Relaxed point defects in PtSn3Pb2O12 (P2/c)

Each is one defect in a periodic cell, named by the atoms that it adds and removes. Nearby atoms may have rearranged, and its site needn't be the most stable one. Unless it was free, the lattice is the bulk crystal's, which may come from another functional.

One O vacancy (O95Pb16Pt8Sn24, charge +2), loosely relaxed in r2SCAN+rVV10:
143
Lattice="9.5918 -5.7454 -0.1667 9.5918 5.7454 -0.1667 -0.2781 0 15.9048" pbc="T T T"
O 13.271 -0.47 0.026
O 18.284 -0.455 -0.028
O 8.438 -0.476 0.122
O 13.192 -3.368 0.181
O 3.466 -0.364 0.154
O 13.177 2.336 0.21
O 8.412 2.35 0.217
O 8.388 -3.416 0.284
Pb 12 -1.766 1.137
Sn 14.356 0.966 1.097
Pb 7.176 -1.792 1.225
Sn 9.526 0.973 1.18
Pb 7.219 3.932 1.199
Pb 11.996 3.931 1.189
Sn 4.712 0.982 1.28
Sn 9.397 -4.711 1.388
O 10.945 -3.604 1.973
O 15.311 -0.648 2.002
O 10.889 2.189 2.04
O 6.127 -3.573 2.119
O 5.604 -0.691 2.123
O 10.492 -0.634 2.087
O 6.131 2.155 2.091
O 0.936 -0.566 2.293
O 13.178 0.539 2.805
O 17.895 0.517 2.831
O 13.134 -2.303 2.888
O 8.353 0.525 2.888
O 13.135 3.438 2.925
O 8.347 -2.33 2.969
O 3.572 0.547 2.995
O 8.346 3.451 2.975
Pt 14.31 -0.879 3.716
Sn 11.909 -3.831 3.772
Pt 9.501 -0.884 3.795
Sn 7.106 1.918 3.847
Sn 11.91 1.893 3.773
Pt 9.514 4.859 3.831
Sn 7.057 -3.798 3.896
Pt 4.704 -0.869 3.895
O 10.708 -2.288 4.6
O 15.414 0.552 4.621
O 10.726 3.469 4.611
O 5.903 -2.259 4.724
O 10.613 0.553 4.681
O 5.914 3.464 4.699
O 5.821 0.567 4.769
O 1.028 0.563 4.872
O 13.276 -0.606 5.396
O 12.942 -3.556 5.48
O 8.496 -0.631 5.495
O 12.931 2.186 5.487
O 8.531 5.086 5.538
O 8.136 -3.563 5.581
O 3.711 -0.619 5.597
O 8.142 2.18 5.558
Pb 11.853 -1.836 6.396
Sn 9.484 0.948 6.427
Sn 14.275 0.959 6.358
Pb 11.843 3.919 6.407
Sn 9.479 -4.797 6.454
Pb 7.065 -1.831 6.514
Sn 4.69 0.956 6.522
Pb 7.052 3.901 6.492
O 10.67 -3.447 7.324
O 10.663 2.299 7.319
O 5.883 -3.451 7.418
O 15.355 -0.522 7.361
O 5.879 2.292 7.409
O 10.574 -0.515 7.454
O 5.782 -0.509 7.554
O 0.988 -0.505 7.658
O 17.905 0.491 7.947
O 13.121 0.509 8.02
O 8.333 0.493 8.096
O 13.011 -2.308 8.159
O 3.542 0.507 8.195
O 13.02 3.435 8.156
O 8.237 -2.314 8.263
O 8.217 3.436 8.26
Sn 14.207 -0.961 9.025
Pb 11.837 -3.934 9.077
Sn 9.426 -0.959 9.129
Pb 11.838 1.827 9.074
Sn 9.404 4.778 9.15
Pb 7.061 -3.921 9.184
Sn 4.621 -0.973 9.21
Pb 7.051 1.801 9.155
O 10.757 -2.197 10.001
O 15.221 0.589 9.982
O 10.752 3.548 10.016
O 10.36 -5.118 10.071
O 5.964 -2.201 10.094
O 10.414 0.606 10.078
O 5.936 3.529 10.056
O 5.621 0.586 10.161
O 13.089 -0.553 10.777
O 17.884 -0.576 10.763
O 12.988 -3.474 10.852
O 3.461 -0.566 10.938
O 8.281 -0.56 10.87
O 8.184 2.269 10.941
O 12.992 2.261 10.858
O 8.201 -3.484 10.986
Sn 11.806 -1.881 11.684
Pt 14.21 0.871 11.672
Sn 11.809 3.803 11.712
Pt 9.423 -4.874 11.804
Sn 6.996 -1.905 11.803
Pt 4.584 0.86 11.828
Pt 9.389 0.872 11.766
Sn 6.949 3.803 11.755
O 10.602 -3.457 12.563
O 15.366 -0.523 12.581
O 10.546 2.308 12.616
O 5.799 -3.469 12.659
O 10.527 -0.549 12.668
O 5.751 2.273 12.659
O 5.711 -0.555 12.757
O 0.955 -0.556 12.865
O 12.845 -2.148 13.405
O 13.228 0.652 13.393
O 12.835 3.526 13.427
O 8.01 -2.184 13.534
O 3.567 0.593 13.5
O 8.382 0.627 13.465
O 7.923 3.536 13.499
O 8.647 -5.001 13.651
Pb 11.821 -3.832 14.299
Sn 14.193 -0.937 14.299
Sn 9.304 4.642 14.304
Pb 6.925 -3.914 14.427
Sn 9.359 -0.958 14.387
Pb 6.876 1.765 14.43
Pb 11.734 1.816 14.361
Sn 4.527 -0.969 14.487
O 10.535 -2.341 15.288
O 10.624 3.551 15.26
O 5.731 -2.3 15.378
O 10.441 0.507 15.434
O 15.325 0.471 15.384
O 5.772 3.447 15.358
O 5.576 0.495 15.525

One O vacancy (O95Pb16Pt8Sn24, charge +1, atomic moments summing to 0.8 μB), loosely relaxed in r2SCAN+rVV10:
143
Lattice="9.5918 -5.7454 -0.1667 9.5918 5.7454 -0.1667 -0.2781 0 15.9048" pbc="T T T"
O 13.264 -0.456 0.027
O 18.285 -0.451 -0.038
O 8.431 -0.458 0.124
O 13.193 -3.36 0.211
O 3.501 -0.385 0.174
O 13.181 2.337 0.211
O 8.415 2.358 0.224
O 8.373 -3.421 0.285
Pb 12.002 -1.773 1.126
Sn 14.36 0.965 1.087
Pb 7.176 -1.785 1.213
Sn 9.532 0.98 1.181
Pb 7.223 3.943 1.191
Pb 12.007 3.934 1.181
Sn 4.716 1 1.278
Sn 9.421 -4.71 1.361
O 10.937 -3.593 1.993
O 15.309 -0.647 2.001
O 10.893 2.198 2.043
O 6.125 -3.569 2.115
O 5.611 -0.681 2.127
O 10.494 -0.628 2.087
O 6.142 2.165 2.097
O 0.943 -0.568 2.288
O 13.184 0.547 2.806
O 17.91 0.527 2.815
O 13.129 -2.29 2.899
O 8.361 0.533 2.893
O 13.138 3.444 2.93
O 8.346 -2.319 2.967
O 3.581 0.554 3.002
O 8.349 3.461 2.976
Pt 14.312 -0.873 3.717
Sn 11.915 -3.824 3.771
Pt 9.506 -0.878 3.796
Sn 7.113 1.927 3.847
Sn 11.917 1.9 3.772
Pt 9.521 4.867 3.826
Sn 7.066 -3.795 3.886
Pt 4.71 -0.864 3.895
O 10.711 -2.283 4.605
O 15.422 0.56 4.623
O 10.729 3.474 4.612
O 5.912 -2.258 4.72
O 10.618 0.559 4.683
O 5.918 3.47 4.7
O 5.829 0.573 4.771
O 1.036 0.566 4.876
O 13.28 -0.604 5.4
O 12.945 -3.554 5.483
O 8.501 -0.63 5.499
O 12.935 2.187 5.49
O 8.532 5.091 5.533
O 8.142 -3.561 5.576
O 3.721 -0.622 5.602
O 8.148 2.184 5.559
Pb 11.854 -1.836 6.399
Sn 9.488 0.948 6.429
Sn 14.278 0.957 6.361
Pb 11.847 3.922 6.408
Sn 9.481 -4.796 6.454
Pb 7.07 -1.831 6.512
Sn 4.694 0.957 6.521
Pb 7.054 3.908 6.493
O 10.675 -3.451 7.326
O 10.67 2.299 7.317
O 5.886 -3.452 7.415
O 15.35 -0.525 7.368
O 5.885 2.293 7.402
O 5.787 -0.509 7.549
O 10.577 -0.516 7.455
O 0.985 -0.508 7.657
O 17.898 0.485 7.937
O 13.12 0.506 8.022
O 8.34 0.489 8.094
O 13.017 -2.312 8.153
O 3.542 0.506 8.189
O 13.025 3.435 8.155
O 8.24 -2.316 8.262
O 8.223 3.431 8.253
Sn 14.199 -0.966 9.038
Pb 11.844 -3.932 9.089
Sn 9.432 -0.964 9.134
Pb 11.84 1.827 9.076
Pb 7.057 -3.926 9.184
Sn 4.626 -0.97 9.208
Pb 7.054 1.798 9.155
Sn 9.399 4.776 9.151
O 10.773 -2.189 9.999
O 15.208 0.59 9.981
O 10.759 3.552 10.008
O 10.346 -5.11 10.053
O 5.965 -2.203 10.089
O 5.629 0.586 10.145
O 10.411 0.613 10.072
O 5.938 3.528 10.054
O 17.867 -0.583 10.747
O 13.078 -0.576 10.792
O 12.995 -3.484 10.856
O 3.468 -0.57 10.934
O 8.283 -0.562 10.868
O 8.187 2.271 10.938
O 12.99 2.256 10.86
O 8.194 -3.478 10.972
Sn 11.799 -1.922 11.722
Pt 14.198 0.856 11.677
Sn 11.811 3.806 11.712
Pt 9.408 -4.871 11.785
Sn 6.998 -1.91 11.803
Pt 4.596 0.848 11.833
Pt 9.392 0.873 11.765
Sn 6.949 3.797 11.761
O 10.566 -3.441 12.54
O 5.795 -3.478 12.649
O 15.345 -0.545 12.584
O 10.549 2.309 12.608
O 10.527 -0.542 12.669
O 5.758 2.27 12.658
O 0.944 -0.563 12.832
O 5.726 -0.56 12.751
O 13.219 0.635 13.394
O 12.837 3.523 13.426
O 8.003 -2.181 13.538
O 12.793 -2.212 13.46
O 3.591 0.6 13.503
O 8.385 0.635 13.464
O 7.933 3.54 13.503
O 8.612 -5.006 13.621
Sn 14.153 -0.978 14.298
Sn 9.32 4.664 14.293
Pb 11.678 -3.974 14.375
Pb 6.913 -3.92 14.423
Sn 9.358 -0.948 14.389
Pb 6.878 1.768 14.434
Pb 11.737 1.82 14.358
Sn 4.529 -0.955 14.479
O 10.507 -2.29 15.322
O 10.627 3.558 15.253
O 5.727 -2.298 15.37
O 10.434 0.535 15.431
O 15.313 0.454 15.37
O 5.773 3.444 15.361
O 5.591 0.498 15.533

One Pb vacancy (O96Pb15Pt8Sn24, charge -4), loosely relaxed in r2SCAN+rVV10:
143
Lattice="9.5918 -5.7454 -0.1667 9.5918 5.7454 -0.1667 -0.2781 0 15.9048" pbc="T T T"
O 13.124 -0.272 -0.12
O 18.085 -0.517 -0.023
O 8.417 -0.53 0.128
O 13.309 -3.319 0.182
O 8.276 -3.489 0.314
O 3.662 -0.478 0.252
O 13.228 2.404 0.252
O 8.407 2.262 0.354
Sn 14.269 0.885 1.095
Pb 11.977 3.948 1.143
Sn 9.582 -4.747 1.163
Pb 7.143 -1.841 1.202
Sn 9.611 0.836 1.202
Pb 7.216 3.921 1.216
Sn 4.721 1.036 1.268
O 10.83 -3.564 2.036
O 15.312 -0.655 2.014
O 10.922 2.178 2.023
O 6.044 -3.58 2.129
O 6.146 2.184 2.124
O 10.471 5.081 2.083
O 10.536 -0.661 2.177
O 5.707 -0.595 2.179
O 17.968 0.551 2.747
O 13.229 -2.279 2.898
O 8.372 0.566 2.934
O 13.251 0.59 2.897
O 13.098 3.489 2.942
O 8.269 -2.25 3.005
O 3.591 0.559 2.993
O 8.318 3.487 3.027
Sn 11.953 -3.648 3.618
Pt 14.334 -0.902 3.736
Sn 11.918 1.891 3.746
Sn 7.111 -3.822 3.832
Pt 9.493 -0.854 3.805
Sn 7.133 1.921 3.846
Pt 9.529 4.901 3.81
Pt 4.718 -0.855 3.886
O 10.675 -2.261 4.63
O 10.709 3.461 4.612
O 5.894 -2.288 4.711
O 10.632 0.562 4.719
O 15.482 0.573 4.653
O 5.914 3.431 4.732
O 5.847 0.574 4.791
O 1.087 0.583 4.853
O 12.881 -3.599 5.493
O 13.357 -0.659 5.455
O 12.914 2.158 5.503
O 8.549 5.115 5.533
O 8.142 -3.558 5.575
O 3.78 -0.674 5.638
O 8.474 -0.609 5.563
O 8.153 2.192 5.586
Sn 14.309 0.959 6.332
Sn 9.53 -4.771 6.396
Pb 11.845 -1.836 6.366
Sn 9.487 0.947 6.44
Pb 11.842 3.923 6.37
Pb 7.035 -1.822 6.478
Sn 4.684 0.976 6.504
Pb 7.065 3.927 6.476
O 10.665 2.309 7.328
O 5.874 -3.436 7.429
O 10.657 -3.422 7.352
O 15.391 -0.505 7.393
O 5.882 2.306 7.418
O 10.586 -0.504 7.479
O 1.003 -0.499 7.643
O 5.787 -0.479 7.578
O 17.946 0.518 7.914
O 13.142 0.517 8.006
O 13.023 -2.298 8.146
O 8.349 0.537 8.132
O 3.541 0.524 8.191
O 13.01 3.463 8.151
O 8.217 -2.282 8.257
O 8.221 3.455 8.253
Sn 14.213 -0.965 9.038
Pb 11.849 -3.915 9.084
Sn 9.42 -0.952 9.136
Pb 11.854 1.827 9.071
Sn 9.417 4.792 9.135
Pb 7.082 -3.921 9.169
Sn 4.61 -0.952 9.222
Pb 7.044 1.828 9.187
O 15.212 0.612 9.938
O 10.386 -5.114 10.047
O 10.763 -2.186 9.988
O 10.761 3.553 10.002
O 5.959 -2.19 10.077
O 10.416 0.621 10.065
O 5.962 3.554 10.096
O 5.595 0.613 10.163
O 17.842 -0.569 10.694
O 13.009 -3.459 10.84
O 8.249 -0.561 10.845
O 13.057 -0.58 10.753
O 13.016 2.275 10.83
O 8.215 -3.459 10.946
O 3.441 -0.571 10.952
O 8.204 2.28 10.952
Pt 14.198 0.844 11.646
Sn 11.778 -1.955 11.73
Pt 9.401 -4.89 11.767
Sn 6.971 -1.915 11.807
Pt 9.392 0.846 11.77
Sn 6.984 3.807 11.841
Sn 11.781 3.768 11.752
Pt 4.566 0.86 11.866
O 5.798 -3.503 12.622
O 10.639 -3.517 12.577
O 10.494 -0.599 12.632
O 15.302 -0.576 12.577
O 10.635 2.207 12.604
O 5.658 -0.591 12.733
O 5.812 2.239 12.681
O 0.893 -0.619 12.793
O 13.199 0.618 13.308
O 12.863 -2.182 13.39
O 8.286 0.504 13.384
O 12.833 3.52 13.447
O 8.38 -5.154 13.452
O 7.985 -2.222 13.496
O 3.513 0.639 13.549
O 8.078 3.512 13.515
Pb 6.914 -3.935 14.432
Sn 9.363 -1.017 14.405
Sn 14.104 -0.952 14.377
Sn 9.394 4.78 14.403
Pb 11.738 -3.755 14.538
Sn 4.512 -0.916 14.49
Pb 11.806 1.734 14.45
Pb 6.989 1.796 14.487
O 10.407 -2.371 15.279
O 5.736 -2.274 15.306
O 15.266 0.508 15.349
O 10.255 0.627 15.288
O 10.602 3.442 15.251
O 5.846 3.494 15.307
O 5.637 0.52 15.502
O 0.863 0.489 15.58

One Pb vacancy (O96Pb15Pt8Sn24, charge -2, atomic moments summing to 1.7 μB), loosely relaxed in r2SCAN+rVV10:
143
Lattice="9.5918 -5.7454 -0.1667 9.5918 5.7454 -0.1667 -0.2781 0 15.9048" pbc="T T T"
O 13.13 -0.271 -0.116
O 18.115 -0.525 -0.005
O 13.289 -3.336 0.215
O 8.489 -0.58 0.206
O 8.263 -3.497 0.337
O 3.698 -0.501 0.258
O 8.363 2.266 0.343
O 13.213 2.407 0.253
Sn 14.277 0.905 1.068
Pb 11.967 3.953 1.122
Sn 9.597 -4.739 1.156
Pb 7.111 -1.854 1.189
Sn 9.585 0.895 1.166
Sn 4.755 1.017 1.229
Pb 7.204 3.939 1.199
O 15.285 -0.645 2.01
O 10.924 2.135 2.041
O 6.032 -3.568 2.146
O 10.816 -3.515 2.064
O 6.104 2.222 2.148
O 10.526 5.126 2.125
O 10.592 -0.689 2.222
O 5.752 -0.564 2.203
O 17.966 0.553 2.737
O 13.226 -2.243 2.941
O 8.413 0.578 2.905
O 13.226 0.601 2.893
O 13.09 3.518 2.93
O 8.271 -2.226 3.026
O 3.626 0.613 2.996
O 8.326 3.485 2.998
Sn 11.878 -3.766 3.67
Pt 14.302 -0.876 3.725
Sn 7.107 -3.835 3.832
Pt 9.515 -0.858 3.778
Sn 7.138 1.933 3.837
Sn 11.928 1.954 3.775
Pt 9.512 4.898 3.81
Pt 4.724 -0.832 3.884
O 10.708 -2.254 4.614
O 15.415 0.567 4.614
O 10.699 3.473 4.635
O 5.899 -2.273 4.7
O 10.633 0.574 4.703
O 5.932 3.487 4.713
O 5.856 0.585 4.79
O 1.05 0.571 4.881
O 12.915 -3.567 5.447
O 13.306 -0.634 5.438
O 8.494 -0.607 5.493
O 12.937 2.184 5.508
O 8.482 5.139 5.505
O 8.137 -3.556 5.562
O 3.736 -0.634 5.606
O 8.155 2.194 5.57
Sn 9.49 -4.789 6.428
Pb 11.85 -1.854 6.397
Sn 9.488 0.951 6.439
Sn 14.288 0.953 6.36
Pb 11.85 3.93 6.4
Pb 7.04 -1.828 6.472
Sn 4.681 0.969 6.509
Pb 7.073 3.906 6.503
O 10.673 -3.454 7.333
O 10.682 2.291 7.321
O 5.891 -3.456 7.412
O 15.365 -0.531 7.369
O 5.89 2.288 7.413
O 10.568 -0.525 7.453
O 0.966 -0.524 7.637
O 5.775 -0.505 7.553
O 17.916 0.496 7.926
O 13.122 0.495 8.011
O 13.036 -2.323 8.141
O 8.335 0.512 8.106
O 8.23 -2.296 8.225
O 3.523 0.503 8.173
O 13.025 3.443 8.151
O 8.236 3.429 8.256
Sn 14.213 -0.976 9.045
Pb 11.851 -3.927 9.095
Sn 9.416 -0.959 9.136
Pb 11.852 1.822 9.085
Pb 7.079 -3.917 9.181
Sn 4.608 -0.959 9.225
Pb 7.054 1.813 9.198
Sn 9.409 4.781 9.153
O 15.209 0.609 9.932
O 10.376 -5.113 10.043
O 10.769 -2.186 9.979
O 10.765 3.55 10.002
O 5.972 -2.184 10.07
O 5.58 0.618 10.148
O 10.406 0.616 10.062
O 5.974 3.552 10.084
O 17.844 -0.565 10.702
O 13.009 -3.457 10.84
O 8.247 -0.557 10.844
O 13.059 -0.579 10.755
O 13.02 2.278 10.832
O 8.224 -3.452 10.948
O 3.441 -0.57 10.952
O 8.207 2.277 10.958
Pt 14.202 0.847 11.643
Sn 11.779 -1.952 11.728
Pt 9.407 -4.885 11.77
Sn 6.977 -1.915 11.809
Pt 9.392 0.842 11.775
Sn 6.984 3.816 11.832
Sn 11.781 3.77 11.752
Pt 4.566 0.862 11.861
O 5.799 -3.498 12.621
O 10.641 -3.512 12.581
O 10.5 -0.596 12.641
O 15.309 -0.568 12.577
O 10.629 2.208 12.61
O 5.666 -0.586 12.724
O 5.802 2.252 12.666
O 0.903 -0.612 12.798
O 13.209 0.625 13.309
O 12.857 -2.176 13.398
O 8.302 0.506 13.407
O 8.406 -5.138 13.469
O 7.98 -2.213 13.512
O 8.066 3.528 13.518
O 12.82 3.526 13.456
O 3.534 0.649 13.559
Pb 6.921 -3.94 14.422
Sn 9.376 -1.027 14.406
Sn 14.108 -0.945 14.365
Pb 11.807 1.733 14.435
Sn 9.403 4.781 14.398
Pb 11.746 -3.755 14.53
Sn 4.524 -0.924 14.472
Pb 6.973 1.811 14.45
O 10.401 -2.389 15.303
O 5.727 -2.296 15.304
O 10.274 0.609 15.313
O 10.573 3.416 15.27
O 5.818 3.48 15.321
O 15.287 0.496 15.357
O 5.687 0.487 15.499
O 0.894 0.472 15.603

One Pb vacancy (O96Pb15Pt8Sn24, charge -3, atomic moments summing to 0.9 μB), loosely relaxed in r2SCAN+rVV10:
143
Lattice="9.5918 -5.7454 -0.1667 9.5918 5.7454 -0.1667 -0.2781 0 15.9048" pbc="T T T"
O 13.127 -0.271 -0.119
O 18.092 -0.518 -0.018
O 13.305 -3.326 0.196
O 8.449 -0.547 0.16
O 8.276 -3.488 0.32
O 3.674 -0.486 0.253
O 13.22 2.408 0.251
O 8.392 2.255 0.36
Sn 14.274 0.898 1.075
Pb 11.97 3.95 1.132
Sn 9.585 -4.746 1.16
Pb 7.136 -1.844 1.197
Sn 9.616 0.85 1.195
Sn 4.738 1.023 1.246
Pb 7.215 3.925 1.207
O 10.841 -3.562 2.043
O 15.288 -0.658 2.001
O 10.925 2.162 2.033
O 6.038 -3.576 2.133
O 6.116 2.206 2.142
O 10.484 5.092 2.097
O 10.536 -0.719 2.167
O 5.724 -0.583 2.189
O 17.963 0.55 2.743
O 13.201 -2.239 2.924
O 8.394 0.573 2.924
O 13.233 0.595 2.894
O 13.094 3.506 2.938
O 8.271 -2.245 3.009
O 3.611 0.593 2.999
O 8.321 3.486 3.015
Sn 11.903 -3.714 3.654
Pt 14.307 -0.883 3.722
Sn 7.11 -3.821 3.828
Pt 9.506 -0.854 3.795
Sn 7.137 1.926 3.842
Sn 11.917 1.927 3.762
Pt 9.517 4.898 3.811
Pt 4.721 -0.842 3.886
O 10.695 -2.255 4.624
O 15.444 0.569 4.624
O 10.703 3.469 4.626
O 5.894 -2.282 4.708
O 10.633 0.57 4.708
O 5.926 3.472 4.714
O 5.851 0.583 4.791
O 1.067 0.576 4.87
O 13.333 -0.648 5.447
O 12.903 -3.581 5.468
O 8.483 -0.612 5.539
O 12.924 2.171 5.506
O 8.519 5.122 5.525
O 8.137 -3.56 5.569
O 3.762 -0.658 5.627
O 8.15 2.193 5.58
Sn 14.3 0.957 6.344
Sn 9.507 -4.78 6.415
Pb 11.845 -1.844 6.384
Sn 9.487 0.948 6.438
Pb 11.844 3.926 6.389
Pb 7.039 -1.823 6.477
Sn 4.684 0.971 6.509
Pb 7.068 3.915 6.49
O 10.666 -3.439 7.342
O 10.673 2.3 7.325
O 5.883 -3.445 7.419
O 15.381 -0.516 7.379
O 5.885 2.299 7.416
O 10.58 -0.513 7.468
O 0.988 -0.508 7.643
O 5.784 -0.49 7.569
O 17.932 0.508 7.923
O 13.134 0.507 8.007
O 13.03 -2.309 8.142
O 8.346 0.529 8.123
O 8.224 -2.289 8.243
O 3.535 0.517 8.184
O 13.018 3.455 8.151
O 8.228 3.444 8.254
Sn 14.214 -0.969 9.042
Pb 11.85 -3.92 9.092
Sn 9.419 -0.955 9.137
Pb 11.853 1.824 9.078
Sn 9.413 4.786 9.146
Pb 7.081 -3.917 9.176
Sn 4.61 -0.954 9.226
Pb 7.05 1.821 9.194
O 15.211 0.611 9.935
O 10.383 -5.114 10.047
O 10.768 -2.186 9.984
O 10.764 3.551 10.002
O 5.965 -2.187 10.074
O 10.414 0.617 10.065
O 5.968 3.553 10.09
O 5.592 0.613 10.159
O 17.844 -0.568 10.699
O 13.011 -3.457 10.84
O 8.251 -0.561 10.845
O 13.059 -0.579 10.753
O 13.018 2.277 10.831
O 8.219 -3.456 10.947
O 3.442 -0.569 10.953
O 8.207 2.279 10.955
Pt 14.201 0.845 11.645
Sn 11.78 -1.952 11.729
Pt 9.404 -4.887 11.77
Sn 6.974 -1.914 11.809
Pt 9.393 0.845 11.772
Sn 6.984 3.809 11.839
Sn 11.781 3.77 11.752
Pt 4.568 0.862 11.865
O 5.798 -3.499 12.622
O 10.64 -3.513 12.579
O 10.498 -0.597 12.636
O 15.305 -0.574 12.576
O 10.632 2.209 12.606
O 5.663 -0.588 12.73
O 5.811 2.243 12.679
O 0.899 -0.614 12.796
O 13.202 0.619 13.307
O 12.864 -2.182 13.392
O 8.295 0.504 13.394
O 8.39 -5.148 13.458
O 7.984 -2.218 13.504
O 8.075 3.518 13.517
O 12.829 3.523 13.451
O 3.523 0.642 13.554
Pb 6.919 -3.936 14.425
Sn 9.371 -1.021 14.406
Sn 14.106 -0.949 14.371
Pb 11.807 1.735 14.44
Sn 9.397 4.782 14.4
Pb 11.742 -3.756 14.535
Sn 4.519 -0.92 14.482
Pb 6.989 1.801 14.475
O 10.416 -2.372 15.289
O 5.735 -2.282 15.309
O 15.274 0.506 15.348
O 10.265 0.622 15.298
O 10.588 3.431 15.259
O 5.837 3.488 15.314
O 5.661 0.504 15.5
O 0.873 0.482 15.592

One Pt vacancy (O96Pb16Pt7Sn24, charge -4), relaxed in r2SCAN+rVV10:
143
Lattice="9.5918 -5.7454 -0.1667 9.5918 5.7454 -0.1667 -0.2781 0 15.9048" pbc="T T T"
O 13.22 -0.477 0.032
O 18.002 -0.471 -0.019
O 8.415 -0.484 0.091
O 13.158 -3.365 0.217
O 3.587 -0.448 0.205
O 13.163 2.334 0.188
O 8.385 -3.409 0.26
O 8.408 2.32 0.285
Sn 14.31 0.948 1.094
Sn 9.494 -4.751 1.239
Pb 11.911 -1.768 1.199
Pb 7.199 3.895 1.241
Pb 11.979 3.909 1.168
Sn 9.518 0.886 1.287
Sn 4.703 0.986 1.283
Pb 7.289 -1.761 1.371
O 10.984 -3.662 2.005
O 15.275 -0.669 1.975
O 6.033 -3.59 2.106
O 5.574 -0.718 2.109
O 10.547 -0.611 2.118
O 10.906 2.167 2.059
O 10.448 5.061 2.063
O 5.997 2.24 2.153
O 8.147 0.531 2.701
O 17.943 0.438 2.755
O 13.212 0.537 2.848
O 8.374 -2.565 2.909
O 13.129 -2.298 2.929
O 13.087 3.441 2.942
O 3.563 0.522 3.008
O 8.343 3.408 2.989
Pt 14.343 -0.899 3.726
Sn 7.114 -3.839 3.817
Sn 11.933 -3.839 3.801
Sn 7.152 1.828 3.812
Sn 11.895 1.827 3.806
Pt 9.523 4.811 3.809
Pt 4.703 -0.899 3.892
O 15.483 0.522 4.609
O 10.704 3.408 4.629
O 10.672 -2.564 4.706
O 5.918 -2.298 4.689
O 5.959 3.44 4.675
O 5.835 0.537 4.77
O 1.103 0.439 4.863
O 10.901 0.531 4.92
O 13.012 -3.59 5.511
O 13.475 -0.72 5.51
O 8.502 -0.613 5.501
O 13.05 2.239 5.464
O 8.062 -3.661 5.612
O 3.77 -0.668 5.642
O 8.139 2.167 5.56
O 8.598 5.06 5.555
Pb 11.755 -1.759 6.244
Sn 9.528 0.887 6.332
Sn 14.343 0.986 6.335
Sn 9.551 -4.751 6.378
Pb 7.135 -1.768 6.42
Pb 7.067 3.909 6.45
Pb 11.848 3.895 6.377
Sn 4.736 0.949 6.524
O 10.637 2.321 7.333
O 5.888 -3.365 7.401
O 10.661 -3.408 7.356
O 15.46 -0.447 7.413
O 5.883 2.334 7.43
O 10.632 -0.483 7.527
O 1.044 -0.471 7.637
O 5.825 -0.477 7.584
O 18.001 0.575 7.936
O 13.203 0.595 8.031
O 12.969 -2.209 8.11
O 8.413 0.587 8.146
O 3.586 0.563 8.225
O 12.997 3.492 8.181
O 8.212 -2.254 8.28
O 8.202 3.516 8.267
Pb 11.857 -3.856 9.048
Sn 14.217 -0.944 9.009
Pb 7.057 -3.901 9.124
Sn 9.431 -0.935 9.128
Pb 11.824 1.843 9.052
Sn 9.443 4.833 9.11
Sn 4.635 -0.936 9.209
Pb 7.074 1.84 9.157
O 10.735 -2.19 10.034
O 15.233 0.604 9.992
O 10.741 3.567 10.01
O 5.939 -2.198 10.093
O 10.456 0.599 10.108
O 5.941 3.55 10.087
O 5.643 0.612 10.181
O 0.859 0.623 10.256
O 17.866 -0.56 10.69
O 13.072 -0.57 10.768
O 12.974 2.277 10.849
O 8.18 -3.47 10.936
O 12.995 -3.458 10.855
O 8.267 -0.56 10.866
O 3.483 -0.569 10.958
O 8.195 2.29 10.951
Sn 11.787 -1.92 11.727
Pt 14.177 0.868 11.667
Sn 11.784 3.833 11.723
Pt 9.384 -4.874 11.762
Sn 6.98 -1.92 11.795
Pt 9.384 0.87 11.761
Sn 6.984 3.833 11.799
Pt 4.591 0.868 11.856
O 10.588 -3.47 12.586
O 15.285 -0.568 12.565
O 10.573 2.29 12.572
O 5.773 -3.458 12.667
O 10.501 -0.56 12.657
O 5.794 2.278 12.673
O 0.903 -0.56 12.833
O 5.696 -0.57 12.754
O 13.125 0.612 13.342
O 8.318 -5.123 13.434
O 12.829 -2.198 13.429
O 8.313 0.599 13.414
O 12.827 3.55 13.436
O 8.033 -2.19 13.489
O 3.536 0.605 13.531
O 8.027 3.567 13.513
Sn 14.133 -0.936 14.313
Pb 11.711 -3.902 14.397
Sn 9.336 -0.935 14.394
Pb 11.694 1.84 14.365
Sn 9.325 4.833 14.413
Pb 6.911 -3.858 14.473
Sn 4.551 -0.943 14.513
Pb 6.944 1.843 14.47
O 10.556 -2.253 15.243
O 15.182 0.563 15.298
O 5.771 3.492 15.341
O 10.566 3.515 15.256
O 5.798 -2.21 15.412
O 10.355 0.587 15.377
O 5.566 0.594 15.492
O 0.767 0.575 15.587
